Relaxed point defects in InAl2N3 (P42/mnm)

Each is one defect in a periodic cell, named by the atoms that it adds and removes. Nearby atoms may have rearranged, and its site needn't be the most stable one. Unless it was free, the lattice is the bulk crystal's, which may come from another functional.

O in place of one N atom (Al32In16N47O, charge +1), loosely relaxed in r2SCAN:
96
Lattice="-11.0497 0 0 0 -11.0497 0 -5.5248 -5.5248 9.7595" pbc="T T T"
N -4.341 -1.185 -0.001
Al -1.803 -9.253 1.662
Al -7.329 -9.246 1.656
Al -9.226 -7.349 1.679
Al -3.716 -7.344 1.672
Al -7.321 -3.723 1.662
Al -1.819 -3.706 1.688
Al -9.23 -1.809 1.673
Al -3.718 -1.807 1.671
N -9.247 -9.236 1.784
N -3.709 -9.244 1.805
N -7.34 -7.327 1.784
N -1.793 -7.34 1.799
N -9.234 -3.732 1.8
N -3.716 -3.717 1.81
N -7.331 -1.817 1.805
N -1.809 -1.81 1.81
N -10.097 -6.478 3.045
N -10.092 -12.003 3.071
N -4.572 -12.004 3.081
N -12 -10.098 3.074
N -6.479 -10.096 3.069
N -4.572 -6.483 3.071
N -12.001 -4.574 3.073
N -6.477 -4.575 3.075
Al -12.001 -12.003 3.219
Al -6.477 -12.005 3.215
Al -10.096 -10.095 3.21
Al -4.57 -10.098 3.215
Al -12.002 -6.479 3.215
Al -6.48 -6.479 3.21
Al -10.096 -4.573 3.216
Al -4.572 -4.574 3.219
In -9.325 -12.775 4.877
In -3.801 -12.774 4.884
N -12.633 -12.634 4.885
N -7.104 -12.633 4.882
N -9.465 -9.467 4.872
N -3.942 -9.472 4.881
In -12.772 -9.328 4.878
In -7.247 -9.327 4.874
In -3.8 -7.251 4.878
In -9.327 -7.249 4.873
N -12.629 -7.107 4.875
N -7.109 -7.109 4.872
N -9.468 -3.946 4.875
N -3.941 -3.942 4.884
In -12.773 -3.802 4.883
In -7.248 -3.804 4.878
Al -12.004 -12.003 6.546
Al -6.477 -12.004 6.541
Al -10.097 -10.098 6.538
Al -4.571 -10.098 6.541
Al -12.003 -6.48 6.542
Al -6.477 -6.479 6.538
Al -10.096 -4.573 6.542
Al -4.572 -4.571 6.546
N -10.096 -12.008 6.685
N -4.572 -12.004 6.711
N -12.002 -10.1 6.682
N -6.476 -10.1 6.684
N -10.097 -6.479 6.676
N -4.568 -6.48 6.685
N -12.004 -4.571 6.688
N -6.475 -4.574 6.683
N -9.24 -9.242 7.947
N -7.334 -7.335 7.948
N -14.771 -14.762 7.972
N -9.233 -14.77 7.952
N -12.863 -12.853 7.972
N -7.317 -12.866 7.957
N -14.759 -9.258 7.956
N -12.856 -7.342 7.952
Al -12.853 -14.771 8.1
Al -7.328 -14.779 8.094
Al -14.75 -12.875 8.077
Al -9.241 -12.87 8.084
Al -12.847 -9.248 8.094
Al -7.344 -9.231 8.069
Al -14.756 -7.335 8.084
Al -9.244 -7.332 8.087
In -15.535 -15.582 9.758
In -10.005 -15.542 9.758
N -12.224 -15.401 9.758
N -6.7 -15.405 9.758
O -15.367 -12.259 9.758
N -9.831 -12.222 9.758
In -12.042 -12.089 9.758
In -6.706 -12.033 9.757
In -10.008 -9.989 9.758
In -15.592 -9.866 9.758
N -12.22 -9.875 9.758
N -6.708 -9.868 9.758
N -15.403 -6.744 9.758
In -12.083 -6.571 9.758
In -6.587 -6.568 9.758

O in place of one N atom (Al32In16N47O, charge -1), loosely relaxed in r2SCAN:
96
Lattice="-11.0497 0 0 0 -11.0497 0 -5.5248 -5.5248 9.7595" pbc="T T T"
In -10.009 -9.955 0
In -4.456 -10.01 0
N -6.668 -9.879 0
N -1.18 -9.895 0
O -9.812 -7.504 0
N -4.36 -6.696 0.001
In -6.57 -6.534 0.001
In -0.947 -6.421 0
In -10.098 -4.514 0
In -4.439 -4.467 -0.001
N -6.681 -4.319 0
N -1.386 -4.142 0
N -9.873 -1.155 0
N -4.354 -1.171 0.001
In -1.035 -1.076 0
In -6.568 -1.043 0
Al -7.296 -9.279 1.671
Al -1.791 -9.229 1.651
Al -9.223 -7.48 1.693
Al -3.703 -7.327 1.651
Al -7.35 -3.701 1.656
Al -1.862 -3.657 1.691
Al -9.251 -1.789 1.666
Al -3.74 -1.787 1.674
N -3.702 -9.237 1.817
N -7.333 -7.36 1.791
N -1.801 -7.319 1.759
N -9.242 -3.674 1.802
N -3.766 -3.682 1.836
N -7.336 -1.787 1.818
N -1.848 -1.756 1.836
N -9.17 -9.366 1.877
N -10.094 -6.508 3.023
N -10.123 -12.033 3.103
N -4.578 -12 3.097
N -11.994 -10.079 3.082
N -6.449 -10.089 3.1
N -4.58 -6.486 3.065
N -12.009 -4.563 3.058
N -6.501 -4.582 3.065
Al -12.024 -11.989 3.233
Al -6.479 -11.993 3.233
Al -10.09 -10.14 3.247
Al -4.555 -10.099 3.23
Al -12.008 -6.473 3.175
Al -6.492 -6.488 3.2
Al -10.094 -4.579 3.167
Al -4.598 -4.576 3.209
In -9.335 -12.799 4.892
In -3.818 -12.781 4.898
N -12.65 -12.63 4.897
N -7.107 -12.623 4.904
N -9.477 -9.48 4.897
N -3.937 -9.494 4.903
In -12.773 -9.323 4.887
In -7.256 -9.329 4.889
In -9.342 -7.257 4.863
In -3.81 -7.274 4.867
N -12.631 -7.098 4.857
N -7.124 -7.104 4.864
N -9.463 -3.969 4.856
N -3.95 -3.954 4.861
In -12.78 -3.804 4.869
In -7.248 -3.798 4.871
Al -10.124 -10.101 6.549
Al -12.004 -6.468 6.527
Al -6.5 -6.464 6.527
Al -10.08 -4.574 6.529
Al -4.565 -4.615 6.511
Al -12.017 -12.013 6.561
Al -6.483 -11.997 6.585
Al -4.569 -10.102 6.592
N -10.105 -12.011 6.696
N -4.569 -12.032 6.74
N -12.026 -10.107 6.694
N -6.485 -10.087 6.7
N -10.104 -6.475 6.664
N -4.599 -6.508 6.657
N -11.974 -4.564 6.659
N -6.469 -4.554 6.676
N -14.694 -14.891 7.883
N -9.226 -14.763 7.942
N -9.291 -9.207 7.922
N -12.86 -7.313 7.941
N -7.373 -7.28 7.923
N -12.857 -12.885 7.969
N -7.326 -12.845 8.001
N -14.766 -9.199 7.957
Al -12.821 -14.804 8.089
Al -7.316 -14.755 8.107
Al -14.748 -13.005 8.068
Al -9.228 -12.853 8.11
Al -12.876 -9.227 8.104
Al -7.388 -9.182 8.067
Al -14.776 -7.314 8.094
Al -9.265 -7.313 8.086

O in place of one N atom (Al32In16N47O, atomic moments summing to 0.7 μB), loosely relaxed in r2SCAN:
96
Lattice="-11.0497 0 0 0 -11.0497 0 -5.5248 -5.5248 9.7595" pbc="T T T"
In -10.017 -10.028 0
In -4.478 -10.019 0
N -6.693 -9.891 0
N -1.181 -9.888 0
O -9.639 -6.957 0.001
N -4.342 -6.704 0
In -6.557 -6.568 0.001
In -1.086 -6.452 0
In -4.474 -4.477 0
In -10.134 -4.442 0
N -6.697 -4.354 0
N -1.329 -4.21 0
N -9.881 -1.195 0
N -4.352 -1.184 0
In -6.566 -1.057 0
In -1.059 -1.062 0
Al -7.313 -9.272 1.663
Al -1.806 -9.242 1.657
Al -9.185 -7.403 1.692
Al -3.718 -7.34 1.664
Al -7.344 -3.729 1.658
Al -1.86 -3.677 1.701
Al -9.245 -1.816 1.666
Al -3.738 -1.798 1.674
N -9.221 -9.286 1.812
N -3.717 -9.246 1.813
N -7.302 -7.364 1.812
N -1.81 -7.336 1.785
N -9.25 -3.724 1.786
N -3.756 -3.698 1.826
N -7.339 -1.818 1.813
N -1.837 -1.781 1.826
N -10.092 -6.495 3.029
N -10.105 -12.019 3.079
N -4.579 -12.006 3.092
N -12 -10.09 3.075
N -6.477 -10.107 3.085
N -4.567 -6.481 3.078
N -12.012 -4.575 3.063
N -6.495 -4.586 3.075
Al -12.012 -11.996 3.223
Al -6.481 -12.011 3.225
Al -10.095 -10.116 3.219
Al -4.573 -10.104 3.225
Al -12.006 -6.485 3.193
Al -6.471 -6.49 3.218
Al -10.101 -4.581 3.192
Al -4.59 -4.574 3.223
In -9.325 -12.787 4.88
In -3.808 -12.778 4.893
N -12.638 -12.637 4.884
N -7.102 -12.637 4.894
N -9.474 -9.473 4.877
N -3.948 -9.483 4.894
In -12.779 -9.332 4.88
In -7.253 -9.332 4.881
In -9.332 -7.253 4.867
In -3.799 -7.261 4.88
N -12.627 -7.112 4.866
N -7.113 -7.112 4.877
N -9.473 -3.959 4.865
N -3.948 -3.948 4.883
In -12.777 -3.808 4.878
In -7.254 -3.806 4.88
Al -11.996 -12.015 6.541
Al -10.115 -10.099 6.537
Al -12.005 -6.486 6.535
Al -6.487 -6.471 6.537
Al -10.098 -4.579 6.535
Al -4.57 -4.591 6.54
Al -6.48 -12.009 6.567
Al -4.576 -10.105 6.567
N -10.091 -12.007 6.682
N -4.566 -12.019 6.732
N -12.02 -10.111 6.685
N -6.486 -10.099 6.695
N -10.103 -6.482 6.668
N -4.579 -6.495 6.681
N -12.001 -4.583 6.674
N -6.474 -4.566 6.685
N -14.745 -14.811 7.947
N -9.24 -14.772 7.946
N -12.826 -12.889 7.949
N -9.28 -9.224 7.933
N -12.862 -7.344 7.946
N -7.361 -7.306 7.933
N -7.334 -12.861 7.975
N -14.773 -9.25 7.973
Al -12.837 -14.797 8.095
Al -7.33 -14.767 8.102
Al -14.709 -12.928 8.069
Al -9.242 -12.865 8.096
Al -12.868 -9.255 8.102
Al -7.384 -9.202 8.058
Al -14.769 -7.342 8.095
Al -9.262 -7.324 8.086

O in place of one N atom (Al32In16N47O, charge +1), relaxed in HSE06:
96
Lattice="-11.0497 0 0 0 -11.0497 0 -5.5248 -5.5248 9.7595" pbc="T T T"
N -6.695 -4.36 -0.001
In -10.071 -4.341 0
Al -1.804 -9.254 1.661
Al -7.327 -9.249 1.654
Al -9.224 -7.352 1.674
Al -3.72 -7.343 1.673
Al -7.322 -3.723 1.661
Al -1.821 -3.705 1.689
Al -9.232 -1.806 1.673
Al -3.723 -1.804 1.669
N -9.248 -9.24 1.781
N -3.712 -9.245 1.801
N -7.336 -7.328 1.781
N -1.793 -7.337 1.796
N -9.239 -3.734 1.797
N -3.72 -3.717 1.802
N -7.331 -1.814 1.801
N -1.81 -1.807 1.801
N -10.094 -6.481 3.045
N -10.094 -12.004 3.077
N -4.571 -12.004 3.087
N -12.001 -10.095 3.078
N -6.48 -10.095 3.073
N -4.571 -6.481 3.077
N -12.002 -4.573 3.077
N -6.48 -4.574 3.078
Al -12.006 -12.003 3.22
Al -6.48 -12.006 3.218
Al -10.095 -10.094 3.215
Al -4.569 -10.096 3.22
Al -12.002 -6.48 3.219
Al -6.481 -6.481 3.214
Al -10.095 -4.574 3.221
Al -4.572 -4.57 3.221
In -9.327 -12.774 4.878
In -3.804 -12.772 4.886
N -12.644 -12.643 4.882
N -7.114 -12.643 4.881
N -9.458 -9.457 4.874
N -3.932 -9.462 4.884
In -12.77 -9.33 4.879
In -7.247 -9.329 4.873
In -9.328 -7.248 4.869
In -3.801 -7.249 4.878
N -12.638 -7.119 4.873
N -7.118 -7.118 4.873
N -9.456 -3.937 4.874
N -3.932 -3.932 4.884
In -12.771 -3.805 4.884
In -7.244 -3.805 4.879
Al -12.006 -12.008 6.542
Al -6.476 -12.006 6.536
Al -10.096 -10.097 6.537
Al -4.569 -10.099 6.538
Al -12.002 -6.483 6.537
Al -6.478 -6.479 6.536
Al -10.092 -4.572 6.538
Al -4.568 -4.57 6.543
N -10.095 -12.008 6.68
N -4.568 -12.007 6.712
N -12.003 -10.102 6.679
N -6.475 -10.099 6.679
N -10.094 -6.481 6.669
N -4.566 -6.481 6.68
N -12.003 -4.572 6.683
N -6.474 -4.572 6.679
N -14.77 -14.766 7.977
N -9.234 -14.771 7.955
N -12.86 -12.855 7.976
N -7.315 -12.863 7.959
N -14.761 -9.259 7.962
N -9.242 -9.243 7.955
N -12.852 -7.341 7.955
N -7.33 -7.333 7.954
Al -12.849 -14.776 8.102
Al -7.326 -14.779 8.095
Al -14.748 -12.878 8.083
Al -9.243 -12.869 8.084
Al -12.844 -9.249 8.095
Al -7.344 -9.231 8.066
Al -14.754 -7.331 8.084
Al -9.244 -7.33 8.087
In -15.536 -15.582 9.758
In -10.003 -15.543 9.758
N -12.214 -15.41 9.758
N -6.69 -15.405 9.758
O -15.373 -12.253 9.758
N -9.838 -12.215 9.758
In -12.045 -12.09 9.758
In -6.709 -12.03 9.757
In -10.019 -9.992 9.758
N -6.704 -9.871 9.758
N -15.41 -6.739 9.758
N -9.872 -6.703 9.757
In -12.081 -6.572 9.758
In -6.583 -6.556 9.758

O in place of one N atom (Al32In16N47O, atomic moments summing to 0.7 μB), loosely relaxed in HSE06:
96
Lattice="-11.0497 0 0 0 -11.0497 0 -5.5248 -5.5248 9.7595" pbc="T T T"
In -10.011 -10.03 0
In -4.474 -10.014 0
N -6.681 -9.903 0
N -1.168 -9.894 0
O -9.636 -6.96 0.001
N -4.343 -6.69 0
In -6.555 -6.574 0.001
In -1.076 -6.441 0
In -10.145 -4.454 -0.001
In -4.473 -4.472 0
N -6.691 -4.367 0
N -1.324 -4.213 0
N -9.895 -1.193 0
N -4.365 -1.17 0
In -6.571 -1.061 0.001
In -1.064 -1.062 0
Al -7.308 -9.278 1.663
Al -1.802 -9.242 1.655
Al -9.187 -7.401 1.692
Al -3.72 -7.335 1.664
Al -7.343 -3.734 1.656
Al -1.859 -3.678 1.699
Al -9.251 -1.815 1.665
Al -3.744 -1.793 1.672
N -9.218 -9.288 1.808
N -3.715 -9.244 1.808
N -7.3 -7.368 1.806
N -1.809 -7.332 1.775
N -9.253 -3.727 1.776
N -3.759 -3.696 1.822
N -7.342 -1.821 1.808
N -1.841 -1.778 1.821
N -10.09 -6.496 3.039
N -10.107 -12.017 3.084
N -4.582 -12.003 3.097
N -11.999 -10.09 3.078
N -6.474 -10.111 3.091
N -4.569 -6.479 3.083
N -12.012 -4.574 3.068
N -6.495 -4.587 3.079
Al -12.017 -11.998 3.225
Al -6.487 -12.018 3.227
Al -10.092 -10.111 3.222
Al -4.568 -10.099 3.228
Al -12.007 -6.487 3.192
Al -6.476 -6.494 3.22
Al -10.099 -4.58 3.192
Al -4.588 -4.57 3.226
In -9.328 -12.783 4.88
In -3.811 -12.775 4.892
N -12.649 -12.649 4.883
N -7.113 -12.647 4.897
N -9.463 -9.462 4.877
N -3.938 -9.472 4.897
In -12.775 -9.335 4.88
In -7.25 -9.336 4.881
In -9.335 -7.25 4.869
In -3.803 -7.257 4.88
N -12.638 -7.122 4.863
N -7.123 -7.123 4.876
N -9.463 -3.948 4.863
N -3.937 -3.937 4.883
In -12.774 -3.811 4.877
In -7.25 -3.81 4.88
Al -11.999 -12.019 6.538
Al -10.112 -10.095 6.535
Al -12.011 -6.492 6.532
Al -6.491 -6.474 6.534
Al -10.092 -4.574 6.532
Al -4.566 -4.587 6.539
Al -6.481 -12.011 6.567
Al -4.573 -10.104 6.567
N -10.093 -12.005 6.677
N -4.564 -12.021 6.722
N -12.019 -10.113 6.681
N -6.486 -10.099 6.69
N -10.106 -6.479 6.663
N -4.581 -6.493 6.677
N -11.998 -4.586 6.668
N -6.473 -4.566 6.68
N -9.281 -9.221 7.938
N -7.364 -7.304 7.937
N -14.741 -14.813 7.953
N -9.237 -14.77 7.952
N -12.823 -12.893 7.953
N -7.332 -12.858 7.984
N -14.776 -9.252 7.983
N -12.864 -7.346 7.952
Al -12.831 -14.803 8.097
Al -7.325 -14.768 8.104
Al -14.71 -12.926 8.069
Al -9.244 -12.861 8.096
Al -12.867 -9.259 8.104
Al -7.382 -9.203 8.059
Al -14.774 -7.341 8.095
Al -9.267 -7.318 8.088

O in place of one N atom (Al32In16N47O, charge -1), loosely relaxed in HSE06:
96
Lattice="-11.0497 0 0 0 -11.0497 0 -5.5248 -5.5248 9.7595" pbc="T T T"
In -4.458 -10.01 0
In -10.004 -9.947 0.001
N -6.661 -9.885 0
N -1.168 -9.902 0.001
O -9.803 -7.51 0
N -4.367 -6.685 0
In -6.573 -6.542 0.001
In -0.938 -6.409 0
In -10.113 -4.524 -0.001
In -4.439 -4.465 0
N -6.679 -4.332 0
N -1.385 -4.148 0
N -4.358 -1.162 0.001
N -9.882 -1.148 0
In -1.037 -1.076 0
In -6.562 -1.039 0
Al -1.789 -9.226 1.648
Al -3.704 -7.322 1.649
Al -7.296 -9.28 1.669
Al -9.224 -7.478 1.692
N -1.799 -7.313 1.749
Al -7.355 -3.706 1.654
Al -1.864 -3.66 1.687
Al -9.254 -1.792 1.664
Al -3.741 -1.786 1.673
N -3.703 -9.235 1.81
N -7.331 -7.359 1.791
N -9.249 -3.678 1.791
N -3.771 -3.682 1.834
N -7.335 -1.788 1.808
N -1.847 -1.756 1.833
N -9.171 -9.367 1.878
N -10.096 -6.508 3.029
N -10.122 -12.033 3.107
N -4.578 -11.999 3.1
N -11.995 -10.077 3.085
N -6.449 -10.09 3.102
N -4.579 -6.485 3.07
N -12.011 -4.565 3.062
N -6.504 -4.581 3.069
Al -12.025 -11.988 3.234
Al -6.481 -11.997 3.231
Al -4.553 -10.097 3.231
Al -12.012 -6.478 3.179
Al -6.493 -6.49 3.206
Al -10.093 -4.576 3.168
Al -4.599 -4.573 3.215
Al -10.088 -10.138 3.253
In -9.337 -12.797 4.892
In -3.82 -12.779 4.897
N -12.66 -12.642 4.893
N -7.117 -12.633 4.899
N -9.465 -9.469 4.898
N -3.93 -9.484 4.902
In -12.772 -9.325 4.886
In -7.252 -9.333 4.888
In -9.345 -7.254 4.864
In -3.812 -7.272 4.869
N -12.643 -7.108 4.86
N -7.134 -7.116 4.865
N -9.456 -3.959 4.858
N -3.939 -3.943 4.862
In -12.776 -3.808 4.871
In -7.249 -3.799 4.872
Al -10.122 -10.097 6.546
Al -12.005 -6.471 6.528
Al -6.5 -6.464 6.523
Al -10.077 -4.571 6.53
Al -4.563 -4.615 6.508
Al -12.017 -12.015 6.553
Al -6.487 -12.003 6.581
Al -4.566 -10.101 6.591
N -10.103 -12.01 6.69
N -4.57 -12.034 6.732
N -12.027 -10.107 6.689
N -6.484 -10.09 6.696
N -10.102 -6.474 6.661
N -4.596 -6.509 6.655
N -11.973 -4.564 6.656
N -6.47 -4.552 6.673
N -14.695 -14.893 7.883
N -9.224 -14.761 7.95
N -9.293 -9.207 7.925
N -7.369 -7.28 7.925
N -12.854 -12.883 7.969
N -7.322 -12.839 8.011
N -14.771 -9.204 7.969
N -12.857 -7.314 7.95
Al -12.819 -14.804 8.09
Al -7.311 -14.752 8.111
Al -14.748 -13.004 8.07
Al -9.227 -12.847 8.111
Al -12.878 -9.232 8.105
Al -7.386 -9.185 8.071
Al -14.777 -7.318 8.096
Al -9.263 -7.31 8.088
